Relaxed structures: I4/mcm BaTe2(101) on Pmn21 Cu2CdSiS4(110)

3 cells of BaTe2(101) on 2 of Cu2CdSiS4(110), with [1-3-1] along [1-11]; the film is strained by +4.0% and −4.3% in the plane and +0.8% along its normal. The learned potential PET-MAD placed the film on the substrate, for up to three pairs of terminations. DFT then relaxed up to 6 Å on each side of the interface, with the rest of the substrate held and the rest of the film rigid, and the same atoms of each slab alone.

The interface (24 Ba, 20 Cd, 40 Cu, 80 S, 20 Si and 48 Te atoms), relaxed in r2SCAN+rVV10:
232
Lattice="6.2235 9.9296 0 -6.2235 9.9296 0 0 0 60.48" pbc="T T F"
S -2.605 6.314 6.945
S 3.618 6.314 6.945
S -5.327 8.89 7.438
S 0.896 8.89 7.438
Cd -0.251 6.706 7.577
Cd -0.251 16.635 7.577
Cu -3.223 8.234 7.904
Cu 3 8.234 7.904
S -2.369 12.974 8.055
S 3.854 12.974 8.055
Si -3.074 4.959 8.537
Si -3.074 14.889 8.537
Cu -0.294 3.002 8.745
S 0.994 4.838 8.655
Cu -0.294 12.931 8.745
S 0.994 14.768 8.655
S -2.05 9.624 9.17
S 4.173 9.624 9.17
Si 0.084 9.466 9.317
Si 0.084 19.395 9.317
S -5.284 11.374 9.708
S 0.939 11.374 9.708
Cu -2.983 11.649 9.778
Cu 3.241 11.649 9.778
S -2.293 5.658 10.442
S -2.293 15.588 10.442
Cu -0.004 5.879 10.452
Cu -0.004 15.808 10.452
Cd -3.08 8.039 10.916
Cd 3.143 8.039 10.916
S 0.591 8.066 10.881
S 0.591 17.996 10.881
Cd 0.011 2.332 11.907
S -2.512 12.212 11.933
S 3.712 12.212 11.933
Cd 0.011 12.261 11.907
Cu -3.114 14.39 12.235
Cu 3.109 14.39 12.235
S 0.84 4.694 12.288
S 0.84 14.623 12.288
Cu -0.003 8.81 12.962
Cu -0.003 18.74 12.962
S -2.271 8.902 13.182
S 3.952 8.902 13.182
Si -3.07 10.861 13.497
Si 3.154 10.861 13.497
S -5.202 10.741 13.638
S 1.022 10.741 13.638
S -2.09 5.447 14.027
S -2.09 15.377 14.027
Si 0.042 5.327 14.168
Si 0.042 15.257 14.168
S 0.84 7.286 14.483
S 0.84 17.216 14.483
Cu -3.114 7.378 14.703
Cu 3.109 7.378 14.703
Cu -0.003 1.798 15.43
S -2.271 11.495 15.377
S 3.952 11.495 15.377
Cu -0.003 11.727 15.43
S 0.595 3.991 15.747
S 0.595 13.921 15.747
Cd -3.093 13.875 15.801
Cd 3.13 13.875 15.801
S -2.517 8.053 16.814
Cd 0.019 8.098 16.76
S 3.707 8.053 16.814
Cd 0.018 18.028 16.76
Cu -3.114 10.246 17.131
Cu 3.109 10.246 17.131
S -5.383 10.479 17.185
S 0.84 10.479 17.185
Cu -0.003 4.666 17.858
Cu -0.003 14.596 17.858
S -2.271 4.757 18.079
S -2.271 14.687 18.079
Si -3.07 6.716 18.393
Si 3.154 6.716 18.393
S 1.022 6.597 18.535
S 1.022 16.526 18.535
S -2.09 11.232 18.923
S 4.133 11.232 18.923
Si 0.042 1.183 19.065
Si 0.042 11.113 19.065
S 0.84 3.142 19.379
S 0.84 13.072 19.379
Cu -3.114 13.163 19.6
Cu 3.109 13.163 19.6
S -2.271 7.35 20.273
S 3.952 7.35 20.273
Cu -0.003 7.583 20.327
Cu -0.003 17.512 20.327
S -5.629 9.776 20.644
S 0.595 9.776 20.644
Cd -3.093 9.73 20.698
Cd 3.13 9.73 20.698
Cd 0.019 3.954 21.657
S -2.517 13.838 21.711
S 3.707 13.838 21.711
Cd 0.019 13.884 21.657
Cu -3.114 6.102 22.028
Cu 3.109 6.102 22.028
S 0.84 6.334 22.081
S 0.84 16.264 22.081
Cu -0.003 0.522 22.755
Cu -0.003 10.451 22.755
S -2.271 10.543 22.975
S 3.952 10.543 22.975
Si -3.07 12.502 23.29
Si 3.154 12.502 23.29
S 1.022 2.452 23.431
S 1.022 12.382 23.431
S -2.09 7.088 23.82
S 4.133 7.088 23.82
Si 0.042 6.968 23.961
Si 0.042 16.898 23.961
S -5.383 8.927 24.276
S 0.84 8.927 24.276
Cu -3.114 9.019 24.497
Cu 3.109 9.019 24.497
Cu -0.003 3.439 25.223
S -2.271 13.135 25.17
S 3.952 13.135 25.17
Cu -0.003 13.368 25.223
Cd -3.151 5.545 25.508
S 0.635 5.628 25.524
S 0.559 15.562 25.56
Cd 3.179 5.61 25.668
Cd 0.043 19.712 26.548
S -2.498 9.712 26.584
Cd 0.051 9.724 26.569
S 3.72 9.659 26.619
S 0.871 2.226 26.937
Cu 3.086 11.847 26.88
S 0.823 12.135 26.949
Cu -3.082 11.924 26.985
Cu 0.077 6.211 27.67
S -2.22 6.321 27.727
Cu -0.013 16.119 27.747
S 3.945 6.398 27.985
Si -3.029 8.264 28.081
S 1.051 18.078 28.249
Si 3.211 8.394 28.287
S 1.064 8.184 28.369
S 4.127 12.755 28.67
Si 0.039 2.913 28.799
Si 0.079 12.834 28.842
S -2.087 12.992 28.76
Cu 2.934 14.628 28.829
S 0.725 4.811 29.343
S 0.803 14.735 29.397
Cu 3.02 4.981 29.594
Cu -0.157 9.563 29.593
Cu -0.138 19.398 29.573
S -2.234 8.816 29.952
S 3.981 9.056 30.172
S 0.705 1.49 30.265
Cd -2.972 11.29 30.358
S 0.635 11.475 30.384
Cd 3.212 11.505 30.755
Te 3.046 5.965 32.01
Ba -0.609 7.146 32.354
Te 3.956 13.488 32.542
Ba 0.184 13.557 32.806
Te -2.26 10.644 32.902
Ba 0.297 0.669 33.156
Te 0.992 17.044 33.461
Te 1.562 4.142 33.562
Te 1.089 10.243 33.774
Te -2.961 6.994 35.093
Te 3.523 10.225 35.204
Te -2.652 13.622 35.443
Ba -1.757 16.878 35.761
Ba -1.831 3.636 35.886
Ba -1.68 10.16 36.015
Te 0.854 7.716 36.351
Te -5.249 11.115 36.532
Te 0.951 14.378 36.453
Te -0.253 5.856 38.124
Te -0.253 12.476 38.124
Te -0.253 19.096 38.124
Ba -3.797 6.671 38.687
Ba 2.427 9.981 38.687
Ba -3.797 13.29 38.687
Te 3.471 6.626 39.35
Te -2.752 9.936 39.35
Te 3.471 13.246 39.35
Te -0.435 3.115 40.88
Te -0.435 9.734 40.88
Te -0.435 16.354 40.88
Ba 0.602 6.38 41.544
Ba -5.621 9.69 41.544
Ba 0.602 13 41.544
Te -2.944 7.187 42.11
Te 3.28 10.497 42.11
Te -2.944 13.807 42.11
Te 2.198 8.566 43.777
Te -4.026 11.875 43.777
Te 2.198 15.185 43.777
Ba -1.346 2.76 44.34
Ba -1.346 9.38 44.34
Ba -1.346 16 44.34
Te -0.301 6.025 45.004
Te -0.301 12.645 45.004
Te -0.301 19.265 45.004
Te 2.015 5.824 46.534
Te -4.208 9.134 46.534
Te 2.015 12.444 46.534
Ba -3.17 5.779 47.197
Ba 3.053 9.089 47.197
Ba -3.17 12.399 47.197
Te -0.493 3.277 47.764
Te -0.493 9.897 47.764
Te -0.493 16.516 47.764
Te -1.574 7.942 49.452
Te 4.65 11.252 49.452
Te -1.574 14.562 49.452
Ba 1.125 5.445 50.06
Ba -5.099 8.755 50.06
Ba 1.125 12.065 50.06
Te 2.164 8.716 50.523
Te -4.059 12.026 50.523
Te 2.164 15.336 50.523
Te -1.668 5.314 52.316
Te 4.555 8.624 52.316
Te -1.668 11.934 52.316
Ba -0.339 2.025 52.843
Ba -0.339 8.645 52.843
Ba -0.34 15.264 52.843
Te 1.028 5.368 53.549
Te -5.196 8.678 53.549
Te 1.028 11.988 53.549

The strained slab of I4/mcm BaTe2(101) alone (24 Ba and 48 Te atoms), relaxed in r2SCAN+rVV10:
72
Lattice="6.2235 9.9296 0 -6.2235 9.9296 0 0 0 34.56" pbc="T T F"
Te -1.853 3.695 6.741
Te 3.272 7.929 6.714
Te -0.37 16.885 6.864
Te -3.018 8.756 7.294
Ba 5.846 10.427 7.283
Ba -0.08 6.789 7.441
Ba 1.017 13.811 7.513
Te 0.906 10.362 8.05
Te 1.189 3.633 8.101
Te -3.298 6.936 9.378
Te -2.563 13.558 9.515
Te 3.194 10.501 9.642
Ba 4.339 6.992 10.025
Ba -1.697 3.707 10.193
Ba -1.868 10.188 10.22
Te -5.454 11.086 10.691
Te 0.826 7.769 10.769
Te 0.904 14.467 10.858
Te -0.239 5.835 12.449
Te -0.239 12.455 12.449
Te -0.239 19.075 12.449
Ba -3.783 6.65 13.012
Ba 2.441 9.96 13.012
Ba -3.783 13.27 13.012
Te 3.486 6.605 13.675
Te -2.738 9.915 13.675
Te 3.485 13.225 13.675
Te -0.421 3.094 15.206
Te -0.422 9.713 15.206
Te -0.422 16.333 15.206
Ba 0.616 6.359 15.869
Ba -5.607 9.669 15.869
Ba 0.616 12.979 15.869
Te -2.93 7.166 16.436
Te 3.294 10.476 16.436
Te -2.93 13.786 16.436
Te 2.212 8.545 18.102
Te -4.012 11.855 18.102
Te 2.212 15.164 18.102
Ba -1.332 2.739 18.666
Ba -1.332 9.359 18.666
Ba -1.332 15.979 18.666
Te -0.287 6.005 19.329
Te -0.287 12.624 19.329
Te -0.287 19.244 19.329
Te 2.029 5.803 20.859
Te -4.194 9.113 20.859
Te 2.029 12.423 20.859
Ba -3.156 5.759 21.522
Ba 3.067 9.069 21.522
Ba -3.156 12.378 21.522
Te -0.479 3.256 22.089
Te -0.479 9.876 22.089
Te -0.479 16.495 22.089
Te -1.56 7.921 23.777
Te 4.664 11.231 23.777
Te -1.56 14.541 23.777
Ba 1.139 5.424 24.385
Ba -5.085 8.734 24.385
Ba 1.139 12.044 24.385
Te 2.178 8.695 24.848
Te -4.045 12.005 24.848
Te 2.178 15.315 24.848
Te -1.654 5.294 26.642
Te 4.569 8.604 26.642
Te -1.654 11.913 26.642
Ba -0.325 2.004 27.169
Ba -0.325 8.624 27.169
Ba -0.326 15.243 27.169
Te 1.042 5.347 27.874
Te -5.182 8.657 27.874
Te 1.042 11.967 27.874
